Relaxed structures from a DFT study of these cases:
- the reaction Mo(PhEt)2 → Mo(PhEt)* + PhEt (Mo(PhEt)2 = bis(ethylbenzene)molybdenum) on amorphous Al2O3 with 7.2 OH per nm²
- the reaction O-H* + Mo(PhEt)2 → O-Mo(PhEt)(PhEt·H)* (Mo(PhEt)2 = bis(ethylbenzene)molybdenum) on amorphous Al2O3 with 7.2 OH per nm²
- bis(ethylbenzene)molybdenum adsorbed on amorphous Al2O3 with 7.2 OH per nm²

They can include metastable forms and reference structures, such as a clean host or a free molecule. Learned potentials proposed many of the starting structures, and made any amorphous part.

A slab (Al72C16H48MoO122), relaxed in r2SCAN+rVV10 with the first 104 atoms held:
259
Lattice="14.9465 0 0 -0.4733 14.8365 0 0 0 35" pbc="T T F"
H 10.179 3.767 6
H 2.469 11.185 6
H 1.038 0.044 6.198
H 8.275 7.462 6.198
H 3.041 3.541 6.731
H 10.277 10.959 6.731
O 0.355 0.411 6.761
O 10.582 3.503 6.828
O 7.592 7.829 6.761
O 2.872 10.921 6.828
H 12.92 3.476 7.071
H 5.21 10.894 7.071
O 3.419 3.941 7.52
O 10.655 11.36 7.52
H 5.532 0.909 7.611
H 12.769 8.327 7.611
O 12.959 4.206 7.703
H 6.51 6.627 7.696
O 5.249 11.624 7.703
H 13.746 14.045 7.696
O 0.908 3.279 7.923
O 9.609 5.759 7.856
O 8.144 10.697 7.923
O 1.899 13.177 7.856
O 2.869 1.349 8.008
O 5.553 1.782 8.013
O 10.106 8.767 8.008
O 12.79 9.2 8.013
O 9.796 0.95 8.106
Al 0.861 1.464 8.097
Al 9.611 2.621 8.104
O 7.967 3.343 8.13
Al 11.228 4.802 8.081
O 2.086 8.368 8.106
Al 8.097 8.882 8.097
Al 1.901 10.039 8.104
O 0.257 10.761 8.13
Al 3.518 12.22 8.081
O 6.422 5.827 8.281
O 13.659 13.245 8.281
Al 8.092 5.105 8.485
Al 0.382 12.523 8.485
Al 4.02 2.601 8.626
O 11.853 6.381 8.639
Al 11.257 10.019 8.626
O 4.143 13.8 8.639
O 14.058 1.818 8.656
O 6.348 9.236 8.656
Al 2.06 4.405 8.78
Al 10.14 7.227 8.85
Al 9.296 11.824 8.78
Al 2.43 14.646 8.85
Al 14.329 3.702 8.858
Al 6.62 11.12 8.858
O 3.364 5.818 9.201
O 10.6 13.236 9.201
Al 6.812 2.434 9.336
O 10.482 3.667 9.326
Al 14.048 9.853 9.336
O 2.772 11.086 9.326
Al 10.332 0.011 9.432
O 1.192 0.202 9.424
Al 2.622 7.429 9.432
O 8.428 7.62 9.424
O 5.396 3.583 9.509
O 0.506 5.039 9.528
Al 5.085 5.312 9.5
O 12.633 11.001 9.509
O 7.743 12.458 9.528
Al 12.322 12.73 9.5
O 2.82 3.28 9.972
O 10.057 10.698 9.972
Al 12.64 7.015 10.114
Al 4.93 14.433 10.114
O 6.635 0.832 10.174
Al 13.199 1.684 10.16
O 8.344 5.219 10.245
O 13.872 8.251 10.174
Al 5.489 9.102 10.16
O 0.634 12.638 10.245
O 11.574 0.961 10.329
O 3.864 8.38 10.329
O 13.266 3.426 10.36
O 5.556 10.844 10.36
O 3.74 0.205 10.503
O 10.977 7.623 10.503
O 8.234 2.634 10.619
O 0.524 10.052 10.619
Al 7.493 6.852 10.739
O 1.411 7.275 10.674
Al -0.216 14.27 10.739
O 8.648 14.694 10.674
Al 9.451 3.925 10.782
Al 1.741 11.344 10.782
O 5.783 6.028 10.955
O 13.02 13.446 10.955
O 13.334 5.786 11.122
O 5.624 13.205 11.122
Al 0.322 5.853 11.183
Al 7.559 13.271 11.183
O 14.385 0.993 11.252
O 6.675 8.411 11.252
Al 7.978 1.094 11.604
Al 0.268 8.512 11.604
Al 2.662 3.559 11.641
Al 9.903 10.976 11.641
Al 12.514 4.327 11.705
Al 4.795 11.751 11.703
O 10.708 4.46 11.957
O 2.99 11.873 11.959
Al 2.947 0.418 12.09
Al 11.052 0.916 12.087
Al 10.179 7.834 12.09
Al 3.346 8.331 12.078
O 1.123 4.373 12.194
O 8.624 6.935 12.208
O 8.369 11.795 12.194
O 0.909 14.378 12.215
O 4.006 4.345 12.495
O 11.257 11.746 12.496
O 9.555 1.714 12.556
O 2.831 2.109 12.577
O 0.146 6.918 12.619
O 1.843 9.122 12.558
O 10.056 9.523 12.578
O 7.376 14.339 12.615
O 12.368 2.027 12.681
Al 5.191 5.75 12.69
O 4.65 9.452 12.668
Al 12.423 13.176 12.689
O 6.646 1.7 12.775
O 13.914 9.103 12.804
Al 13.965 1.225 12.904
Al 6.247 8.655 12.898
O 3.723 6.919 13.068
O 10.954 14.331 13.064
O 11.392 7.205 13.174
O 3.674 14.628 13.186
O 6.654 4.772 13.313
O 13.908 12.183 13.285
O 12.704 4.524 13.516
O 6.237 7.066 13.537
O 4.988 11.939 13.511
O 13.478 14.468 13.532
Al 7.831 6.291 13.709
Al 0.148 13.716 13.732
Al 5.432 0.79 13.788
Al 6.653 3.118 13.83
Al 10.841 4.847 13.818
Al 12.667 8.194 13.799
Al 13.84 10.548 13.783
Al 3.104 12.288 13.833
Al 0.685 3.826 13.874
Al 7.921 11.255 13.872
O 14.486 2.497 13.978
Al 3.679 3.429 14.034
O 6.778 9.923 13.96
Al 10.892 10.848 14.045
Al 9.48 2.063 14.3
O 9.117 5.164 14.346
Al 0.343 6.857 14.321
Al 1.813 9.459 14.286
Al 7.573 14.297 14.319
O 1.458 12.692 14.396
O 5.071 2.46 14.503
Al 12.562 2.764 14.482
O 10.806 3.164 14.545
O 12.3 9.873 14.483
Al 4.854 10.215 14.457
O 3.087 10.587 14.544
H 8.684 4.245 14.66
O 9.477 0.353 14.848
O 8.086 2.954 14.796
O 2.071 3.129 14.781
O 0.11 5.19 14.804
O 0.364 10.367 14.804
O 9.286 10.526 14.793
O 7.347 12.62 14.795
O 3.985 5.084 14.904
Al 3.512 6.971 14.94
O 13.637 7.211 14.928
O 8.585 7.467 14.914
O 1.782 7.759 14.86
O 11.18 12.492 14.893
Al 10.698 14.381 14.944
O 5.924 14.64 14.921
O 1.238 0.083 15.011
H 0.734 11.293 14.955
Al 13.166 5.424 15.099
Al 5.466 12.85 15.092
O 12.298 1.064 15.209
O 4.597 8.516 15.182
O 11.394 5.756 15.338
O 3.722 13.166 15.36
H 13.626 12.765 15.641
Al 1.568 1.668 15.696
Al 8.767 9.05 15.669
Al 2.133 13.89 15.768
H 4.04 5.014 15.874
Al 9.868 6.515 15.866
O 5.421 11.198 15.939
H 11.276 12.42 15.863
O 13.12 3.784 15.951
H 12.669 0.915 16.089
H 4.978 8.394 16.061
O 3.069 0.849 16.313
H 6.222 10.801 16.341
H 13.936 3.418 16.355
O 10.267 8.298 16.397
O 3.546 6.653 16.688
C 13.549 12.758 16.722
O 10.618 14.026 16.672
O 0.429 2.32 16.838
O 7.549 9.583 16.787
H 12.874 10.668 16.843
H 3.795 1.138 16.865
H 0.736 8.405 16.922
H 14.146 14.808 16.95
H 2.701 9.609 17.099
H 10.728 8.552 17.199
O 9.178 5.867 17.296
H 3.102 7.23 17.309
O 1.746 13.143 17.334
H 10.19 14.622 17.283
C 13.088 11.574 17.406
H 9.286 4.948 17.532
C 13.719 13.952 17.462
H 7.449 9.132 17.626
H 0.323 1.936 17.709
H 14.216 8.989 17.675
H 2.522 12.642 17.669
C 0.297 8.681 17.881
C 2.346 10.126 17.988
H 10.371 10.557 18.235
H 14.691 6.628 18.336
H 4.245 11.138 18.292
Mo 0.02 12.273 18.299
C 1.075 9.831 18.463
C 3.228 11.023 18.642
C 0.29 7.455 18.797
C 12.794 11.627 18.791
C 13.665 13.944 18.875
H 1.306 7.111 19.004
H 12.57 9.508 19.024
C 10.646 10.463 19.29
C 12.169 10.433 19.455
C 13.197 12.76 19.541
H 13.897 14.833 19.451
C 0.553 10.539 19.595
H 10.179 9.563 19.698
C 2.742 11.707 19.744
H -0.185 7.677 19.755
H 10.219 11.33 19.795
H -0.241 10.097 20.186
C 1.41 11.551 20.16
H 3.378 12.408 20.275
H 12.419 10.411 20.52
H 13.098 12.753 20.621
H 1.085 12.06 21.06
